Relaxed point defects in CuErO2 (R-3m)

Each is one defect in a periodic cell, named by the atoms that it adds and removes. Nearby atoms may have rearranged, and its site needn't be the most stable one. Unless it was free, the lattice is the bulk crystal's, which may come from another functional.

One O vacancy (Cu16Er16O31, charge +2), loosely relaxed in r2SCAN:
63
Lattice="6.943 -4.0086 -5.6682 0 8.0171 -5.6682 6.943 4.0086 5.6682" pbc="T T T"
Er 6.94 6.188 -8.251
O 6.94 2.08 -7.577
O 5.269 4.944 -7.54
O 8.617 4.95 -7.539
Cu 6.945 -2.817 -5.969
Cu 5.326 -1.063 -5.652
Cu 8.562 -1.063 -5.656
Cu 6.936 2.104 -5.737
Cu 5.253 4.896 -5.702
Cu 8.623 4.905 -5.701
Cu 12.056 4.923 -5.653
Cu 1.837 4.925 -5.649
O 6.939 2.005 -3.918
O 5.207 4.97 -3.886
O 8.679 4.974 -3.885
O 3.423 7.973 -3.875
O 10.45 7.974 -3.879
O 5.282 -1.031 -3.843
O 8.599 -1.031 -3.846
O 3.461 1.996 -3.842
O 10.432 2.001 -3.845
O 1.773 5.02 -3.832
O 12.109 5.016 -3.835
O 6.948 8.082 -3.827
Er 5.199 1.026 -2.865
Er 8.691 1.032 -2.877
Er 5.243 7.009 -2.916
Er 8.647 7.005 -2.903
Er 3.499 3.967 -2.832
Er 6.946 3.994 -2.825
Er 10.384 3.967 -2.828
Er 1.901 6.909 -2.677
Er 11.985 6.913 -2.694
Er 6.943 10.019 -2.673
O 6.942 6.014 -1.851
O 3.49 -0.026 -1.846
O 10.391 -0.026 -1.849
O 6.949 0.109 -1.772
O 1.714 3.003 -1.801
O 5.217 2.979 -1.803
O 8.67 2.976 -1.802
O 12.175 3.005 -1.797
O 3.561 5.975 -1.787
O 10.341 5.976 -1.783
O 5.143 8.966 -1.801
O 8.743 8.967 -1.798
Cu 3.452 -0.01 -0.026
Cu 10.41 -0.012 -0.029
Cu 6.956 0.153 0.039
Cu 5.254 2.93 0.019
Cu 8.625 2.917 0.018
Cu 3.555 6.043 0.021
Cu 6.942 6.021 -0.028
Cu 10.363 6.04 0.025
O 5.237 2.959 1.841
O 8.647 2.954 1.839
O 6.943 6.006 1.793
Er 3.47 1.982 2.796
Er 10.417 1.98 2.797
Er 5.212 4.974 2.806
Er 8.673 4.971 2.8
Er 6.942 8.013 2.76
O 6.944 4.023 3.937

One O vacancy (Cu16Er16O31, charge +1, atomic moments summing to 0.6 μB), relaxed in r2SCAN:
63
Lattice="6.943 -4.0086 -5.6682 0 8.0171 -5.6682 6.943 4.0086 5.6682" pbc="T T T"
O 6.942 2.094 -7.592
O 5.259 4.95 -7.536
O 8.631 4.953 -7.533
Cu 6.943 2.119 -5.754
Cu 3.424 2.092 -5.661
Cu 10.464 2.092 -5.662
Cu 1.797 4.934 -5.663
Cu 5.257 4.902 -5.701
Cu 8.632 4.906 -5.698
Cu 12.09 4.934 -5.665
Cu 6.951 -3.383 -5.588
Cu 5.39 -1.185 -5.638
Cu 8.5 -1.185 -5.639
O 6.942 2.008 -3.931
O 10.435 2.024 -3.851
O 5.189 4.982 -3.879
O 8.696 4.984 -3.876
O 3.476 8.003 -3.875
O 10.406 8.003 -3.875
O 6.943 8.069 -3.852
O 5.229 -1.003 -3.827
O 8.657 -1.002 -3.829
O 3.452 2.024 -3.85
O 1.765 4.99 -3.846
O 12.118 4.989 -3.848
Er 5.195 1.026 -2.879
Er 8.692 1.028 -2.881
Er 6.944 4 -2.859
Er 5.237 7.012 -2.889
Er 8.648 7.012 -2.886
Er 3.479 3.982 -2.793
Er 10.408 3.981 -2.792
Er 1.85 6.954 -2.802
Er 12.035 6.952 -2.804
Er 6.944 -1.886 -2.713
Er 6.944 10.043 -2.721
O 3.485 -0.009 -1.837
O 10.401 -0.009 -1.838
O 6.945 0.069 -1.811
O 1.706 2.997 -1.789
O 5.23 2.994 -1.81
O 8.657 2.993 -1.81
O 12.181 2.997 -1.788
O 3.498 6.025 -1.81
O 6.942 6.007 -1.844
O 10.39 6.025 -1.808
O 5.174 8.985 -1.81
O 8.713 8.985 -1.808
Cu 3.444 0.001 -0.022
Cu 10.436 -0.002 -0.022
Cu 6.947 0.117 0.004
Cu 5.289 2.982 0.01
Cu 8.597 2.978 0.009
Cu 6.943 6.011 -0.021
O 5.233 2.989 1.832
O 8.652 2.988 1.83
O 6.942 6.013 1.799
Er 3.475 1.998 2.81
Er 10.411 1.998 2.81
Er 5.221 4.999 2.845
Er 8.665 4.998 2.843
Er 6.943 8.011 2.804
O 6.944 4.041 3.942

One Er vacancy (Cu16Er15O32, charge -3), relaxed in r2SCAN:
63
Lattice="6.943 -4.0086 -5.6682 0 8.0171 -5.6682 6.943 4.0086 5.6682" pbc="T T T"
O 6.943 4.009 -9.535
O 6.942 2.032 -7.537
O 5.231 4.994 -7.538
O 8.656 4.996 -7.536
Cu 6.943 -4.005 -5.667
Cu 5.203 -0.975 -5.669
Cu 8.683 -0.975 -5.669
Cu 6.939 1.859 -5.734
Cu 3.471 2.009 -5.667
Cu 10.414 2.007 -5.667
Cu 1.753 4.987 -5.668
Cu 5.077 5.078 -5.736
Cu 8.808 5.082 -5.734
Cu 3.496 8.009 -5.669
Cu 10.388 8.01 -5.672
O 6.941 1.697 -3.968
O 4.941 5.161 -3.969
O 8.944 5.163 -3.967
O 5.188 -1.013 -3.856
O 8.695 -1.012 -3.857
O 3.45 1.992 -3.864
O 10.436 1.991 -3.865
O 1.716 4.998 -3.855
O 12.168 4.997 -3.857
O 3.47 8.038 -3.856
O 6.942 8.045 -3.865
O 10.413 8.038 -3.86
Er 6.943 -1.98 -2.87
Er 1.756 7.001 -2.871
Er 12.127 7.001 -2.874
Er 1.757 1.014 -2.796
Er 12.129 1.014 -2.798
Er 5.249 1.071 -2.833
Er 8.636 1.074 -2.835
Er 3.554 4.009 -2.832
Er 10.331 4.009 -2.833
Er 5.248 6.94 -2.836
Er 8.64 6.943 -2.837
Er 6.944 9.996 -2.793
O 3.473 -0.026 -1.813
O 6.945 -0.028 -1.802
O 10.413 -0.024 -1.816
O 1.715 3.02 -1.814
O 12.17 3.019 -1.815
O 3.447 6.027 -1.801
O 10.437 6.026 -1.802
O 5.185 9.028 -1.815
O 8.701 9.027 -1.813
O 4.944 2.852 -1.703
O 8.944 2.851 -1.701
O 6.945 6.318 -1.704
Cu 6.945 0.002 0.001
Cu 5.191 8.995 -0.002
Cu 5.08 2.928 0.065
Cu 8.808 2.927 0.067
Cu 6.947 6.156 0.063
O 5.231 3.019 1.867
O 8.653 3.02 1.868
O 6.943 5.981 1.865
Er 3.47 2.004 2.83
Er 10.415 2.002 2.83
Er 6.942 8.015 2.83
O 6.942 4.009 3.869

One Er vacancy (Cu16Er15O32, charge -2, atomic moments summing to 1 μB), loosely relaxed in r2SCAN:
63
Lattice="6.943 -4.0086 -5.6682 0 8.0171 -5.6682 6.943 4.0086 5.6682" pbc="T T T"
O 6.945 4.006 -9.537
O 6.942 2.026 -7.532
O 5.229 4.996 -7.537
O 8.658 4.997 -7.534
Cu 6.945 -4.005 -5.667
Cu 5.201 -0.971 -5.671
Cu 8.686 -0.972 -5.671
Cu 6.941 1.845 -5.734
Cu 3.47 2.009 -5.667
Cu 10.415 2.006 -5.666
Cu 1.755 4.983 -5.67
Cu 5.061 5.086 -5.74
Cu 8.817 5.086 -5.737
Cu 3.502 8.009 -5.671
Cu 10.384 8.013 -5.672
O 6.942 1.696 -3.974
O 4.936 5.164 -3.979
O 8.95 5.166 -3.977
O 5.188 -1.01 -3.86
O 8.698 -1.008 -3.861
O 3.45 1.992 -3.865
O 10.438 1.99 -3.865
O 1.718 4.997 -3.859
O 12.167 4.995 -3.859
O 3.473 8.036 -3.861
O 6.942 8.047 -3.866
O 10.411 8.038 -3.862
Er 6.945 -1.983 -2.877
Er 1.757 7.001 -2.872
Er 12.13 7.001 -2.876
Er 1.755 1.013 -2.794
Er 12.13 1.012 -2.796
Er 5.25 1.074 -2.832
Er 8.637 1.076 -2.836
Er 3.556 4.011 -2.83
Er 10.327 4.009 -2.836
Er 5.245 6.937 -2.834
Er 8.639 6.937 -2.838
Er 6.942 9.999 -2.786
O 3.475 -0.027 -1.813
O 6.945 -0.031 -1.798
O 10.411 -0.025 -1.814
O 1.715 3.021 -1.813
O 12.17 3.021 -1.813
O 3.447 6.027 -1.798
O 10.438 6.025 -1.8
O 5.183 9.024 -1.811
O 8.703 9.024 -1.813
O 4.935 2.846 -1.692
O 8.947 2.849 -1.691
O 6.944 6.321 -1.696
Cu 6.943 0.002 0.002
Cu 5.19 8.992 -0.001
Cu 5.069 2.923 0.069
Cu 8.817 2.924 0.07
Cu 6.946 6.175 0.065
O 5.228 3.015 1.866
O 8.654 3.017 1.866
O 6.943 5.989 1.862
Er 3.469 2.001 2.83
Er 10.415 2.002 2.829
Er 6.944 8.018 2.83
O 6.942 4.011 3.872

One Cu vacancy (Cu15Er16O32, charge -1), loosely relaxed in r2SCAN:
63
Lattice="6.943 -4.0086 -5.6682 0 8.0171 -5.6682 6.943 4.0086 5.6682" pbc="T T T"
O 6.938 4.008 -9.463
Er 5.252 3.03 -8.553
Er 8.63 3.032 -8.555
Er 6.943 5.962 -8.556
O 6.944 1.98 -7.475
O 5.189 5.022 -7.478
O 8.698 5.022 -7.478
Cu 3.476 2.007 -5.667
Cu 6.943 1.977 -5.664
Cu 10.412 2.008 -5.667
Cu 5.186 5.023 -5.667
Cu 8.701 5.023 -5.667
Cu 6.945 8.015 -5.666
O 5.2 -0.994 -3.861
O 8.686 -0.995 -3.859
O 3.477 2.007 -3.851
O 6.943 2.01 -3.852
O 10.414 2.005 -3.85
O 1.739 5.002 -3.861
O 5.213 5.008 -3.854
O 8.673 5.008 -3.853
O 12.146 4.999 -3.859
O 3.478 8.02 -3.859
O 10.404 8.02 -3.859
O 6.943 8.018 -3.85
Er 3.475 -2.004 -2.836
Er 5.212 0.997 -2.834
Er 8.677 0.998 -2.834
Er 0.002 4.012 -2.835
Er 3.47 4.014 -2.835
Er 6.945 4.009 -2.835
Er 10.415 4.013 -2.834
Er 5.202 7.015 -2.836
Er 8.683 7.014 -2.835
O 3.484 -0.002 -1.812
O 6.944 -0.005 -1.813
O 10.407 -0.002 -1.812
O 1.741 3.02 -1.812
O 5.212 3.009 -1.819
O 8.676 3.008 -1.816
O 12.148 3.017 -1.815
O 3.467 6.016 -1.815
O 6.943 6.01 -1.818
O 10.418 6.014 -1.814
O 5.201 9.012 -1.812
O 8.687 9.012 -1.815
Cu 3.556 -0.001 -0.001
Cu 10.331 -0.001 -0.001
Cu 5.183 2.993 -0.006
Cu 8.704 2.993 -0.002
Cu 1.779 3.083 -0.002
Cu 12.107 3.082 -0.004
Cu 6.943 6.042 -0.005
Cu 5.163 8.945 -0.001
Cu 8.723 8.945 -0.003
O 5.187 2.995 1.806
O 8.7 2.996 1.809
O 6.943 6.039 1.806
Er 3.471 2.005 2.833
Er 6.942 2.057 2.885
Er 5.254 4.984 2.884
Er 8.639 4.991 2.882
O 6.951 4.013 3.789

One interstitial O atom (Cu16Er16O33, charge -2), loosely relaxed in r2SCAN:
65
Lattice="6.943 -4.0086 -5.6682 0 8.0171 -5.6682 6.943 4.0086 5.6682" pbc="T T T"
Cu 7.004 4.042 -11.243
O 6.955 4.014 -9.435
Er 5.203 3.007 -8.49
Er 8.698 3.002 -8.407
Er 6.948 6.031 -8.412
O 6.904 1.954 -7.492
O 5.149 5.002 -7.489
O 8.751 5.053 -7.536
Cu 8.62 -0.958 -5.671
Cu 5.348 -0.914 -5.667
Cu 6.939 1.828 -5.672
Cu 1.877 5.1 -5.67
Cu 5.067 5.095 -5.67
Cu 8.825 5.097 -5.719
Cu 12.005 5.093 -5.72
Cu 10.413 7.845 -5.729
Cu 3.466 7.928 -5.673
Cu 10.416 1.936 -5.578
Cu 3.474 2 -5.635
Cu 6.885 8.05 -5.574
O 6.944 1.956 -3.854
O 1.768 5.042 -3.851
O 5.172 5.04 -3.85
O 8.721 5.035 -3.897
O 12.109 5.033 -3.898
O 10.414 7.966 -3.907
O 5.248 -0.98 -3.847
O 8.484 -0.889 -3.807
O 3.472 1.999 -3.819
O 10.413 1.989 -3.77
O 3.47 7.787 -3.808
O 6.927 8.023 -3.766
Er 6.935 3.996 -2.917
Er 1.745 1.015 -2.755
Er 5.196 1.013 -2.751
Er 3.468 3.992 -2.764
Er 10.415 4.007 -2.819
Er 8.684 7.016 -2.82
Er 8.661 0.991 -2.747
Er 12.165 0.99 -2.744
Er 5.185 7.011 -2.74
Er 6.935 10.041 -2.741
O 3.468 -0.083 -1.873
O 10.412 -0.085 -1.878
O 1.67 3.047 -1.871
O 5.271 3.05 -1.871
O 5.133 9.06 -1.868
O 8.659 3.061 -1.816
O 12.173 3.06 -1.818
O 6.981 5.965 -1.823
O 10.416 6.01 -1.786
O 8.735 9.013 -1.821
O 6.903 0.022 -1.711
O 3.471 5.962 -1.714
Cu 5.263 3.059 -0.004
Cu 8.538 3.094 0.003
Cu 6.94 5.839 -0.004
O 3.472 1.997 0.222
O 8.634 3.027 1.822
O 6.936 5.964 1.815
O 5.402 3.12 1.86
Er 3.472 1.997 2.348
Er 10.415 2.009 2.748
Er 6.955 8.004 2.752
O 6.984 4.032 3.957

One interstitial O atom (Cu16Er16O33, charge -1, atomic moments summing to 1 μB), loosely relaxed in r2SCAN:
65
Lattice="6.943 -4.0086 -5.6682 0 8.0171 -5.6682 6.943 4.0086 5.6682" pbc="T T T"
Cu 6.991 4.061 -11.259
O 6.95 4.024 -9.449
Er 8.696 3.005 -8.446
Er 6.943 6.016 -8.377
O 6.917 1.956 -7.495
O 5.155 4.98 -7.461
O 8.763 5.047 -7.533
Cu 5.306 -0.977 -5.65
Cu 8.615 -1.031 -5.67
Cu 6.933 1.906 -5.679
Cu 8.819 5.065 -5.716
Cu 12.013 5.064 -5.718
Cu 10.417 7.88 -5.717
Cu 3.468 2.02 -5.645
Cu 10.41 2.024 -5.584
Cu 1.848 5.022 -5.644
Cu 5.099 5.021 -5.642
Cu 6.891 8.064 -5.591
O 6.968 1.964 -3.868
O 8.729 5.023 -3.895
O 12.1 5.022 -3.897
O 10.415 7.983 -3.896
O 5.244 -1.023 -3.836
O 8.472 -0.91 -3.822
O 3.468 2.028 -3.829
O 10.411 1.994 -3.774
O 1.784 5.014 -3.829
O 5.158 5.012 -3.826
O 3.469 7.855 -3.842
O 6.932 8.031 -3.781
Er 6.952 4.007 -2.933
Er 1.74 1 -2.822
Er 5.202 0.997 -2.83
Er 10.415 4.006 -2.801
Er 5.186 7.014 -2.777
Er 8.683 7.009 -2.835
Er 12.146 7.008 -2.834
Er 8.666 0.992 -2.743
Er 12.161 0.989 -2.748
Er 3.469 3.989 -2.72
Er 6.941 10.025 -2.711
O 10.413 -0.09 -1.87
O 3.471 -0.038 -1.886
O 1.641 3.017 -1.857
O 5.297 3.013 -1.861
O 5.122 9.055 -1.867
O 8.651 3.048 -1.796
O 12.184 3.046 -1.801
O 6.97 5.967 -1.825
O 10.415 6.014 -1.794
O 8.731 8.991 -1.794
O 6.896 0.032 -1.731
O 3.469 5.993 -1.724
Cu 3.467 0.014 -0.03
Cu 5.262 2.965 -0.005
Cu 8.588 3.034 0.022
Cu 6.962 5.915 -0.009
O 3.459 2.206 0.222
O 8.642 2.989 1.836
O 5.409 3.095 1.844
O 6.92 5.972 1.802
Er 3.469 2.024 2.435
Er 6.936 8.016 2.73
Er 10.415 1.998 2.8
O 6.988 4.042 3.939

One interstitial Er atom (Cu16Er17O32, charge +3), loosely relaxed in r2SCAN:
65
Lattice="6.943 -4.0086 -5.6682 0 8.0171 -5.6682 6.943 4.0086 5.6682" pbc="T T T"
O 7.128 4.119 -9.732
Er 6.929 -0.016 -8.395
Er 8.678 2.983 -8.429
Er 3.451 6.015 -8.39
Er 6.922 6.026 -8.426
Er 10.438 6.027 -8.423
O 8.679 5.01 -7.459
O 6.935 2.048 -7.448
O 5.241 4.98 -7.447
Cu 8.68 -0.108 -5.683
Cu 3.508 2.034 -5.653
Cu 4.244 7.568 -5.664
Cu 13.113 7.573 -5.674
Cu 5.148 -0.976 -5.576
Cu 7.04 1.92 -5.635
Cu 10.32 1.922 -5.637
Cu 1.738 4.937 -5.574
Cu 8.679 5.008 -5.64
Cu 5.18 5.134 -5.635
Cu 12.181 5.134 -5.634
Cu 6.823 7.982 -5.636
Cu 10.537 7.986 -5.633
O 8.68 -1.207 -4.062
O 3.276 8.133 -4.065
O 3.53 2.039 -3.834
O 6.908 1.979 -3.824
O 10.448 1.982 -3.825
O 5.171 4.993 -3.823
O 8.676 5.008 -3.824
O 12.19 4.994 -3.822
O 6.939 8.059 -3.823
O 10.423 8.063 -3.82
O 5.154 -0.976 -3.749
O 1.734 4.948 -3.745
Er 8.679 1.027 -2.833
Er 6.943 4.004 -2.796
Er 10.415 4.01 -2.795
Er 5.234 6.999 -2.827
Er 8.683 7.015 -2.802
Er 12.13 7.002 -2.83
Er 5.199 1.015 -2.729
Er 12.159 1.018 -2.73
Er 3.486 3.993 -2.73
Er 6.964 10.022 -2.726
O 6.985 -0.011 -1.782
O 10.373 -0.008 -1.779
O 8.679 2.967 -1.802
O 6.913 6.031 -1.803
O 10.448 6.033 -1.802
O 3.481 6.056 -1.783
O 5.178 8.986 -1.779
O 5.224 3.012 -1.723
O 12.131 3.013 -1.725
O 8.678 8.995 -1.722
O 3.271 0.117 -1.609
O 1.739 2.767 -1.612
Er 1.734 1.005 0.03
Cu 8.679 2.963 0.015
Cu 6.911 6.038 0.014
Cu 5.268 3.031 0.094
O 8.678 2.933 1.833
O 6.884 6.048 1.832
O 5.261 3.036 1.921
Er 8.679 5.006 2.499
O 7.148 4.125 4.056

One interstitial Er atom (Cu16Er17O32, charge +2, atomic moments summing to 0.8 μB), loosely relaxed in r2SCAN:
65
Lattice="6.943 -4.0086 -5.6682 0 8.0171 -5.6682 6.943 4.0086 5.6682" pbc="T T T"
O 7.175 4.142 -9.769
Er 6.924 -0.021 -8.39
Er 8.681 2.997 -8.424
Er 6.924 6.024 -8.431
Er 10.436 6.022 -8.429
Er 3.454 6.007 -8.342
O 6.914 2.057 -7.466
O 5.264 4.935 -7.476
O 8.679 5.022 -7.449
Cu 8.684 -0.071 -5.707
Cu 3.563 2.03 -5.656
Cu 4.321 7.577 -5.704
Cu 13.04 7.574 -5.703
Cu 6.997 1.911 -5.647
Cu 10.364 1.912 -5.647
Cu 8.68 5.027 -5.631
Cu 5.195 5.148 -5.647
Cu 12.166 5.148 -5.645
Cu 6.832 7.968 -5.635
Cu 10.528 7.969 -5.635
Cu 5.117 -0.985 -5.542
Cu 1.737 4.932 -5.541
O 8.681 -1.184 -4.091
O 3.241 8.151 -4.103
O 3.553 2.034 -3.833
O 6.885 1.979 -3.83
O 10.47 1.981 -3.829
O 5.179 4.943 -3.822
O 12.179 4.946 -3.82
O 8.676 5.008 -3.815
O 6.992 8.081 -3.809
O 10.368 8.084 -3.808
O 5.136 -0.968 -3.714
O 1.734 4.952 -3.721
Er 8.678 1.023 -2.867
Er 5.226 7.009 -2.938
Er 12.132 7.01 -2.936
Er 6.945 4 -2.785
Er 10.413 4.004 -2.784
Er 8.681 7.015 -2.769
Er 5.197 1.011 -2.675
Er 12.161 1.013 -2.675
Er 3.49 3.988 -2.725
Er 6.962 10.016 -2.674
O 7.023 -0.009 -1.798
O 10.332 -0.008 -1.798
O 8.679 2.951 -1.79
O 6.878 6.034 -1.812
O 10.48 6.036 -1.81
O 3.503 6.063 -1.798
O 5.154 8.94 -1.808
O 5.23 3.017 -1.69
O 12.126 3.017 -1.692
O 8.679 8.991 -1.683
O 3.234 0.146 -1.604
O 1.738 2.804 -1.632
Er 1.735 0.999 0.017
Cu 8.68 2.931 0.033
Cu 6.858 6.038 0.01
Cu 5.299 3.023 0.128
O 6.861 6.042 1.834
O 8.679 2.923 1.855
O 5.279 3.043 1.956
Er 8.679 5.014 2.496
O 7.182 4.154 4.064

One interstitial Cu atom (Cu17Er16O32, charge +1), loosely relaxed in r2SCAN:
65
Lattice="6.943 -4.0086 -5.6682 0 8.0171 -5.6682 6.943 4.0086 5.6682" pbc="T T T"
O 6.982 4.031 -9.528
Er 8.677 2.953 -8.37
Er 6.898 6.036 -8.373
Er 10.457 6.037 -8.371
O 6.917 1.978 -7.485
O 5.173 4.999 -7.485
O 8.676 5.009 -7.454
Cu 5.241 -1.018 -5.693
Cu 8.676 -0.791 -5.679
Cu 6.973 1.96 -5.673
Cu 10.385 1.968 -5.671
Cu 1.736 5.046 -5.692
Cu 5.181 5.061 -5.674
Cu 3.654 7.91 -5.683
Cu 13.699 7.913 -5.681
Cu 6.88 8.013 -5.671
Cu 10.477 8.013 -5.672
Cu 8.678 5.008 -5.641
O 5.249 -1.025 -3.874
O 8.676 -1.047 -3.858
O 6.963 2.015 -3.864
O 10.397 2.015 -3.862
O 5.226 5.022 -3.865
O 12.132 5.021 -3.865
O 1.735 5.057 -3.873
O 3.425 8.04 -3.862
O 6.94 7.997 -3.862
O 10.416 7.995 -3.864
O 3.43 1.981 -3.845
O 8.677 5.009 -3.831
Er 5.21 1.01 -2.899
Er 3.479 4.007 -2.898
Er 8.68 1.026 -2.827
Er 6.944 4.009 -2.813
Er 10.415 4.009 -2.813
Er 5.225 7.003 -2.829
Er 8.679 7.013 -2.815
Er 12.129 7.001 -2.827
Er 1.739 1.003 -2.72
O 3.541 -0.037 -1.82
O 6.935 0.031 -1.815
O 10.427 0.033 -1.816
O 5.191 2.997 -1.838
O 8.68 2.995 -1.805
O 12.172 2.998 -1.843
O 1.738 3.085 -1.816
O 3.495 5.991 -1.815
O 6.933 6.019 -1.806
O 10.424 6.018 -1.805
O 5.241 9.01 -1.817
O 8.682 9.039 -1.842
Cu 5.175 2.99 -0.02
Cu 8.682 3.035 0.008
Cu 6.972 6 0.006
Cu 10.391 5.999 0.008
Cu 5.228 9.064 -0.005
Cu 1.737 0.995 0.858
O 5.168 2.984 1.8
O 8.682 3.062 1.822
O 6.994 5.988 1.82
Er 6.953 2.003 2.771
Er 10.41 2.002 2.768
Er 5.212 5.021 2.769
Er 6.938 8.013 2.767
O 6.88 3.973 3.85

O in place of one Er atom (Cu16Er15O33, charge -3), loosely relaxed in r2SCAN:
64
Lattice="6.943 -4.0086 -5.6682 0 8.0171 -5.6682 6.943 4.0086 5.6682" pbc="T T T"
O 6.989 4.022 -9.531
Er 10.441 6.011 -8.411
O 6.972 2.042 -7.598
O 5.266 4.998 -7.596
O 8.666 4.987 -7.519
Cu 6.967 1.77 -5.819
Cu 5.033 5.134 -5.816
Cu 5.23 -0.948 -5.689
Cu 3.485 2.005 -5.684
Cu 1.832 4.987 -5.692
Cu 8.822 5.076 -5.723
O 7.032 1.536 -4.075
O 4.863 5.298 -4.07
O 8.946 5.151 -3.957
O 5.226 -1.001 -3.881
O 3.449 1.982 -3.885
O 10.48 1.989 -3.864
O 1.765 5.003 -3.883
O 12.183 4.995 -3.853
O 10.434 8.034 -3.865
O 6.973 8.07 -3.863
O 8.763 -1.031 -3.843
O 3.499 8.085 -3.843
Er 3.503 -1.996 -2.875
Er 6.98 -1.966 -2.886
Er 5.292 1.061 -2.922
Er 0.037 4.011 -2.874
Er 3.58 4.033 -2.912
Er 1.799 7.006 -2.891
Er 12.158 7.007 -2.898
Er 1.797 1.023 -2.76
Er 12.175 1.037 -2.763
Er 8.674 1.07 -2.832
Er 10.357 4.013 -2.837
Er 8.669 6.946 -2.846
Er 5.277 6.961 -2.835
Er 6.994 10.005 -2.751
O 5.581 3.208 -2.32
O 3.511 -0.052 -1.816
O 6.952 -0.008 -1.801
O 10.44 0.006 -1.801
O 1.724 3.047 -1.815
O 12.206 3.046 -1.828
O 3.482 6.012 -1.803
O 10.469 6.033 -1.816
O 5.236 9.013 -1.789
O 8.758 9.026 -1.83
O 8.981 2.851 -1.701
O 6.977 6.336 -1.705
O 4.49 2.57 -1.454
Cu 0.081 0.035 0.016
Cu 3.504 0.012 0.005
Cu 6.961 0.028 0.002
Cu 10.396 0.023 0.002
Cu 1.769 3.02 0.004
Cu 3.505 6.015 0.001
Cu 5.231 8.952 0.015
Cu 8.817 2.92 0.065
Cu 6.967 6.164 0.061
Cu 4.896 2.801 0.256
O 8.669 3.034 1.866
O 6.979 5.972 1.861
O 5.277 3.031 1.969
O 6.99 4.025 3.892

O in place of one Er atom (Cu16Er15O33, charge -5), loosely relaxed in r2SCAN:
64
Lattice="6.943 -4.0086 -5.6682 0 8.0171 -5.6682 6.943 4.0086 5.6682" pbc="T T T"
O 7.055 4.075 -9.594
Er 8.665 2.988 -8.452
Er 6.918 6.006 -8.444
O 6.862 2.037 -7.651
O 5.197 4.919 -7.644
O 8.665 4.998 -7.439
Cu 6.757 1.879 -5.845
Cu 4.997 4.895 -5.837
Cu 3.605 2.1 -5.706
Cu 5.241 -0.988 -5.633
Cu 1.766 5.035 -5.629
Cu 8.877 5.093 -5.624
O 6.831 1.688 -4.073
O 4.876 5.069 -4.064
O 8.627 -1.128 -3.935
O 3.466 2.006 -3.868
O 10.45 2.03 -3.901
O 12.112 4.896 -3.942
O 3.338 8.038 -3.942
O 6.98 8.043 -3.906
O 10.291 8.034 -3.944
O 5.186 -1.039 -3.826
O 1.695 5.009 -3.822
O 8.966 5.165 -3.841
Er 12.116 6.993 -3.26
Er 8.623 1.023 -3.113
Er 5.199 6.958 -3.111
Er 13.804 3.993 -2.903
Er 10.365 9.952 -2.896
Er 12.07 1.025 -2.803
Er 5.216 1.058 -2.835
Er 3.523 3.988 -2.824
Er 6.921 9.936 -2.788
Er 10.175 4.078 -2.428
Er 8.629 6.776 -2.448
O 10.345 -0.07 -1.904
O 3.394 -0.041 -1.893
O 6.966 -0.013 -1.855
O 1.66 2.956 -1.886
O 3.474 6.043 -1.851
O 10.816 6.242 -1.858
O 5.111 8.988 -1.898
O 12.15 3.009 -1.77
O 8.684 9.015 -1.766
O 8.916 2.489 -1.717
O 4.934 2.844 -1.696
O 6.627 6.478 -1.732
O 8.84 5.109 -0.901
Cu 3.28 0.023 -0.087
Cu 10.213 -0.004 -0.086
Cu 0.137 0.09 -0.061
Cu 1.641 2.835 -0.081
Cu 5.103 8.846 -0.081
Cu 7.064 0.06 -0.041
Cu 8.701 2.799 0.028
Cu 3.568 6.107 -0.036
Cu 6.844 6.089 0.004
Cu 5.094 2.929 0.066
O 8.595 2.95 1.84
O 6.859 5.963 1.828
O 5.21 3.005 1.865
Er 8.655 4.998 2.663
Er 3.435 1.98 2.799
O 6.936 4.006 3.819

O in place of one Er atom (Cu16Er15O33, charge -2, atomic moments summing to 1 μB), loosely relaxed in r2SCAN:
64
Lattice="6.943 -4.0086 -5.6682 0 8.0171 -5.6682 6.943 4.0086 5.6682" pbc="T T T"
O 6.989 4.02 -9.534
Er 10.44 6.014 -8.414
O 6.973 2.036 -7.578
O 5.262 5.001 -7.587
O 8.667 4.987 -7.519
Cu 6.985 1.786 -5.802
Cu 5.035 5.14 -5.812
Cu 5.233 -0.95 -5.686
Cu 1.832 4.979 -5.694
Cu 8.818 5.068 -5.726
Cu 3.52 8.023 -5.658
O 7.031 1.556 -4.069
O 4.876 5.288 -4.075
O 8.951 5.15 -3.967
O 5.229 -1 -3.881
O 3.449 1.978 -3.888
O 10.477 1.99 -3.868
O 1.764 5.003 -3.887
O 12.184 4.996 -3.858
O 10.435 8.033 -3.866
O 6.971 8.065 -3.867
O 8.76 -1.022 -3.845
O 3.505 8.078 -3.84
Er 6.985 -1.97 -2.888
Er 5.284 1.06 -2.915
Er 0.033 4.011 -2.876
Er 3.575 4.028 -2.91
Er 8.669 6.939 -2.852
Er 1.797 7.007 -2.887
Er 12.159 7.004 -2.901
Er 1.798 1.023 -2.759
Er 12.168 1.034 -2.769
Er 8.683 1.073 -2.824
Er 10.355 4.012 -2.841
Er 5.281 6.957 -2.825
Er 6.991 10.002 -2.755
O 5.583 3.21 -2.32
O 3.513 -0.055 -1.809
O 6.953 -0.008 -1.805
O 10.439 0.006 -1.799
O 12.205 3.046 -1.823
O 1.722 3.052 -1.813
O 3.482 6.006 -1.806
O 10.472 6.033 -1.817
O 5.233 9.01 -1.791
O 8.76 9.023 -1.83
O 8.975 2.857 -1.693
O 6.98 6.329 -1.693
O 4.492 2.574 -1.458
Cu 0.076 0.031 0.014
Cu 6.959 0.019 -0.001
Cu 10.399 0.024 0.002
Cu 1.77 3.033 0.006
Cu 3.501 6.012 -0.002
Cu 10.428 6.009 -0.018
Cu 5.223 8.972 0.011
Cu 8.811 2.938 0.063
Cu 6.969 6.169 0.066
Cu 4.889 2.794 0.251
O 8.665 3.037 1.86
O 6.979 5.977 1.86
O 5.274 3.028 1.961
Er 10.441 2.014 2.783
O 6.987 4.024 3.89
